Relaxed structures from a DFT study of CH3C(C)CHC(CH3)CH2O adsorbed on Ru(10-11)

They can include metastable forms and reference structures, such as a clean host or a free molecule. Learned potentials proposed many of the starting structures, and made any amorphous part.

A slab (C7H9ORu56), relaxed in rev-vdW-DF2 with the first 28 atoms held:
73
Lattice="9.7555 0 0 -4.8777 9.4871 0 0 0 25" pbc="T T F"
Ru 3.493 0 6
Ru 8.371 1.355 6
Ru 3.493 2.711 6
Ru -1.385 4.066 6
Ru 3.493 5.421 6
Ru -1.385 6.777 6
Ru 3.493 8.132 6
Ru 0.866 0 6.343
Ru 5.743 1.355 6.343
Ru 0.866 2.711 6.343
Ru 5.744 4.066 6.343
Ru 0.866 5.421 6.343
Ru 5.744 6.777 6.343
Ru 0.866 8.132 6.343
Ru 7.241 0 8.058
Ru 2.363 1.355 8.058
Ru 7.241 2.711 8.058
Ru 2.363 4.066 8.058
Ru -2.515 5.421 8.058
Ru 2.363 6.777 8.058
Ru -2.515 8.132 8.058
Ru 4.614 0 8.401
Ru -0.264 1.355 8.401
Ru 4.614 2.711 8.401
Ru -0.264 4.066 8.401
Ru 4.614 5.421 8.401
Ru -0.264 6.777 8.401
Ru 4.614 8.132 8.401
Ru 1.218 0.007 10.106
Ru 6.109 1.349 10.146
Ru 1.233 2.725 10.135
Ru 6.093 4.07 10.146
Ru 6.105 6.772 10.095
Ru 1.211 5.448 10.167
Ru 1.209 8.128 10.163
Ru 3.466 1.363 10.475
Ru -1.391 2.704 10.487
Ru 3.462 4.08 10.489
Ru -1.412 5.433 10.502
Ru 3.476 6.786 10.492
Ru -1.411 8.141 10.505
Ru 3.483 9.483 10.458
Ru 5.033 0.035 12.13
Ru 5.01 2.703 12.135
Ru 0.139 4.07 12.143
Ru 5.03 5.41 12.133
Ru 5.026 8.117 12.146
Ru 0.155 1.355 12.187
Ru 0.116 6.821 12.253
Ru 2.367 2.748 12.424
Ru 7.216 4.023 12.414
Ru 2.345 5.433 12.431
Ru 2.41 0.017 12.503
Ru 7.244 1.37 12.477
Ru -2.54 6.688 12.477
Ru 2.406 8.132 12.515
C 8.719 0.022 13.322
O -1.212 7.023 13.983
C -0.002 0.453 14.251
C -3.702 8.999 14.293
H -4.006 7.932 14.401
C -2.298 9.254 14.613
H 2.441 1.909 15.018
C -1.388 8.063 14.963
H 4.06 1.215 15.24
H 8.475 1.887 15.219
H -0.385 8.46 15.197
C 2.985 1.018 15.371
C -0.322 1.38 15.403
H 0.44 2.154 15.562
H -1.778 7.554 15.869
H -0.408 0.792 16.335
H 2.778 0.912 16.454

A slab (C7H9ORu56), relaxed in rev-vdW-DF2 with the first 28 atoms held:
73
Lattice="9.7555 0 0 -4.8777 9.4871 0 0 0 25" pbc="T T F"
Ru 3.493 0 6
Ru 8.371 1.355 6
Ru 3.493 2.711 6
Ru -1.385 4.066 6
Ru 3.493 5.421 6
Ru -1.385 6.777 6
Ru 3.493 8.132 6
Ru 0.866 0 6.343
Ru 5.743 1.355 6.343
Ru 0.866 2.711 6.343
Ru 5.744 4.066 6.343
Ru 0.866 5.421 6.343
Ru 5.744 6.777 6.343
Ru 0.866 8.132 6.343
Ru 7.241 0 8.058
Ru 2.363 1.355 8.058
Ru 7.241 2.711 8.058
Ru 2.363 4.066 8.058
Ru -2.515 5.421 8.058
Ru 2.363 6.777 8.058
Ru -2.515 8.132 8.058
Ru 4.614 0 8.401
Ru -0.264 1.355 8.401
Ru 4.614 2.711 8.401
Ru -0.264 4.066 8.401
Ru 4.614 5.421 8.401
Ru -0.264 6.777 8.401
Ru 4.614 8.132 8.401
Ru 6.107 1.355 10.126
Ru 1.212 2.725 10.147
Ru 6.084 4.071 10.148
Ru 1.217 5.431 10.136
Ru -3.645 9.482 10.126
Ru 6.108 6.774 10.155
Ru 1.226 8.148 10.165
Ru 8.407 0.001 10.505
Ru 3.49 1.355 10.479
Ru -1.39 2.707 10.501
Ru 3.467 4.055 10.497
Ru -1.402 5.419 10.485
Ru 3.501 6.789 10.487
Ru -1.408 8.134 10.466
Ru 5.013 2.709 12.143
Ru 0.106 4.097 12.143
Ru 4.988 5.391 12.143
Ru 0.123 1.364 12.177
Ru 0.14 6.794 12.163
Ru 5.014 8.119 12.198
Ru 0.103 9.442 12.236
Ru 2.38 0.124 12.42
Ru 7.18 1.339 12.413
Ru 2.362 2.788 12.419
Ru 7.207 4.038 12.422
Ru 2.327 5.446 12.404
Ru 2.368 8.141 12.425
Ru -2.482 6.711 12.527
C -1.285 8.287 13.381
O 1.235 0.99 13.926
C 5.386 8.119 14.372
C -1.763 7.495 14.483
C -3.181 7.228 14.582
H 4.042 6.45 14.838
H 3.231 8.042 14.806
C 0.684 0.075 14.887
H 0.186 6.699 15
C 4.168 7.516 15.081
H 9.457 0.476 15.19
H 6.355 6.35 15.206
C -0.822 6.787 15.43
H -1.189 5.781 15.681
H 1.359 0.089 15.765
H 4.273 7.608 16.183
H -0.75 7.368 16.366

A slab (C7H9ORu56), relaxed in rev-vdW-DF2 with the first 28 atoms held:
73
Lattice="9.7555 0 0 -4.8777 9.4871 0 0 0 25" pbc="T T F"
Ru 3.493 0 6
Ru 8.371 1.355 6
Ru 3.493 2.711 6
Ru -1.385 4.066 6
Ru 3.493 5.421 6
Ru -1.385 6.777 6
Ru 3.493 8.132 6
Ru 0.866 0 6.343
Ru 5.743 1.355 6.343
Ru 0.866 2.711 6.343
Ru 5.744 4.066 6.343
Ru 0.866 5.421 6.343
Ru 5.744 6.777 6.343
Ru 0.866 8.132 6.343
Ru 7.241 0 8.058
Ru 2.363 1.355 8.058
Ru 7.241 2.711 8.058
Ru 2.363 4.066 8.058
Ru -2.515 5.421 8.058
Ru 2.363 6.777 8.058
Ru -2.515 8.132 8.058
Ru 4.614 0 8.401
Ru -0.264 1.355 8.401
Ru 4.614 2.711 8.401
Ru -0.264 4.066 8.401
Ru 4.614 5.421 8.401
Ru -0.264 6.777 8.401
Ru 4.614 8.132 8.401
Ru 1.21 0.005 10.143
Ru 1.236 2.705 10.13
Ru 6.088 4.074 10.13
Ru 6.092 6.773 10.128
Ru 6.09 1.371 10.151
Ru 1.227 5.427 10.165
Ru 1.215 8.135 10.157
Ru 8.339 0.01 10.492
Ru 3.472 1.345 10.486
Ru -1.398 2.738 10.491
Ru 3.454 4.068 10.484
Ru -1.372 5.427 10.485
Ru 3.459 6.799 10.461
Ru -1.405 8.127 10.49
Ru 4.994 0.038 12.144
Ru 0.101 1.314 12.129
Ru 4.998 2.732 12.143
Ru 4.991 5.415 12.122
Ru 5.001 8.119 12.129
Ru 0.127 4.037 12.23
Ru 0.124 6.818 12.28
Ru 7.196 1.375 12.42
Ru -2.568 6.806 12.425
Ru 2.368 8.202 12.433
Ru -2.55 9.476 12.407
Ru 2.346 2.706 12.453
Ru 7.219 4.067 12.493
Ru 2.435 5.444 12.488
C -1.101 5.332 13.331
O 0.989 3.176 13.947
C -0.602 6.241 14.325
C 0.828 6.457 14.448
C 1.883 5.425 14.555
H -2.562 7.044 14.896
H 1.079 7.407 14.945
C 1.408 4.042 15.008
H 3.387 6.909 15.123
H 3.93 5.226 15.293
C -1.517 7.009 15.255
C 3.064 5.896 15.406
H -1.162 8.04 15.402
H 2.23 3.528 15.536
H 0.548 4.128 15.704
H -1.53 6.503 16.238
H 2.781 5.914 16.478

A slab (C7H9ORu56), relaxed in rev-vdW-DF2 with the first 28 atoms held:
73
Lattice="9.7555 0 0 -4.8777 9.4871 0 0 0 25" pbc="T T F"
Ru 3.493 0 6
Ru 8.371 1.355 6
Ru 3.493 2.711 6
Ru -1.385 4.066 6
Ru 3.493 5.421 6
Ru -1.385 6.777 6
Ru 3.493 8.132 6
Ru 0.866 0 6.343
Ru 5.743 1.355 6.343
Ru 0.866 2.711 6.343
Ru 5.744 4.066 6.343
Ru 0.866 5.421 6.343
Ru 5.744 6.777 6.343
Ru 0.866 8.132 6.343
Ru 7.241 0 8.058
Ru 2.363 1.355 8.058
Ru 7.241 2.711 8.058
Ru 2.363 4.066 8.058
Ru -2.515 5.421 8.058
Ru 2.363 6.777 8.058
Ru -2.515 8.132 8.058
Ru 4.614 0 8.401
Ru -0.264 1.355 8.401
Ru 4.614 2.711 8.401
Ru -0.264 4.066 8.401
Ru 4.614 5.421 8.401
Ru -0.264 6.777 8.401
Ru 4.614 8.132 8.401
Ru 1.225 0 10.148
Ru 6.1 1.36 10.146
Ru 1.214 2.722 10.144
Ru 6.095 6.801 10.141
Ru 1.223 8.138 10.148
Ru 6.115 4.059 10.169
Ru 1.234 5.427 10.156
Ru 8.366 2.684 10.445
Ru 3.461 1.36 10.492
Ru 3.469 4.08 10.478
Ru -1.408 5.422 10.474
Ru 3.508 6.798 10.505
Ru -1.404 8.161 10.452
Ru 3.483 9.463 10.526
Ru 5.012 0.005 12.13
Ru 0.124 1.395 12.136
Ru 4.997 2.69 12.138
Ru 0.105 4.062 12.123
Ru 5.033 5.421 12.143
Ru 0.097 6.78 12.113
Ru 4.977 8.17 12.318
Ru 2.375 0.054 12.422
Ru 7.212 1.368 12.42
Ru 2.341 2.74 12.411
Ru 7.237 4.03 12.529
Ru 2.35 5.367 12.484
Ru -2.447 6.811 12.472
Ru 2.307 8.181 12.477
C 6.309 5.392 13.682
O 2.518 6.776 13.994
C -3.024 6.456 14.539
C -3.719 7.745 14.491
C 4.611 8.003 14.475
H -0.038 0.67 14.812
H 4.195 5.893 14.839
H 8.041 0.086 14.943
C 3.679 6.864 14.851
H -3.114 8.576 14.893
C 4.215 9.314 15.15
H -1.298 5.415 15.307
C -1.933 6.274 15.566
H -1.299 7.173 15.631
H 3.281 7.04 15.87
H 4.331 9.217 16.248
H -2.375 6.097 16.563

A slab (C7H9ORu56), relaxed in rev-vdW-DF2 with the first 28 atoms held:
73
Lattice="9.7555 0 0 -4.8777 9.4871 0 0 0 25" pbc="T T F"
Ru 3.493 0 6
Ru 8.371 1.355 6
Ru 3.493 2.711 6
Ru -1.385 4.066 6
Ru 3.493 5.421 6
Ru -1.385 6.777 6
Ru 3.493 8.132 6
Ru 0.866 0 6.343
Ru 5.743 1.355 6.343
Ru 0.866 2.711 6.343
Ru 5.744 4.066 6.343
Ru 0.866 5.421 6.343
Ru 5.744 6.777 6.343
Ru 0.866 8.132 6.343
Ru 7.241 0 8.058
Ru 2.363 1.355 8.058
Ru 7.241 2.711 8.058
Ru 2.363 4.066 8.058
Ru -2.515 5.421 8.058
Ru 2.363 6.777 8.058
Ru -2.515 8.132 8.058
Ru 4.614 0 8.401
Ru -0.264 1.355 8.401
Ru 4.614 2.711 8.401
Ru -0.264 4.066 8.401
Ru 4.614 5.421 8.401
Ru -0.264 6.777 8.401
Ru 4.614 8.132 8.401
Ru 1.216 2.72 10.149
Ru 1.21 5.426 10.128
Ru 6.125 6.796 10.143
Ru 1.233 8.134 10.143
Ru 6.123 1.366 10.176
Ru 6.11 4.063 10.183
Ru -3.656 9.482 10.153
Ru -1.377 8.171 10.425
Ru 3.47 1.364 10.488
Ru 8.359 2.696 10.453
Ru 3.489 4.082 10.481
Ru -1.41 5.425 10.476
Ru 3.495 6.791 10.501
Ru 3.49 9.471 10.5
Ru 0.141 1.397 12.118
Ru 4.999 2.679 12.145
Ru 0.108 4.058 12.14
Ru 0.133 6.796 12.122
Ru 0.114 9.482 12.119
Ru 4.955 5.431 12.192
Ru 5.011 8.153 12.239
Ru 2.384 0.026 12.422
Ru 2.345 2.735 12.415
Ru 2.293 5.408 12.384
Ru 7.253 1.419 12.523
Ru 7.228 4.041 12.541
Ru -2.457 6.77 12.455
Ru 2.323 8.104 12.482
C 6.435 5.505 13.703
O 2.744 9.461 14.011
C 4.502 7.002 14.295
C 5.197 5.708 14.386
C 4.995 8.363 14.385
H 3.427 6.894 14.522
H 1.939 0.061 14.707
H -0.447 0.92 14.765
C 3.951 9.409 14.791
H -2.74 7.782 14.994
H 5.019 3.687 15.125
C -3.44 8.625 15.087
H 3.524 4.657 15.276
C 4.624 4.689 15.342
H 3.627 9.219 15.837
H -3.603 8.811 16.168
H 4.894 4.958 16.379
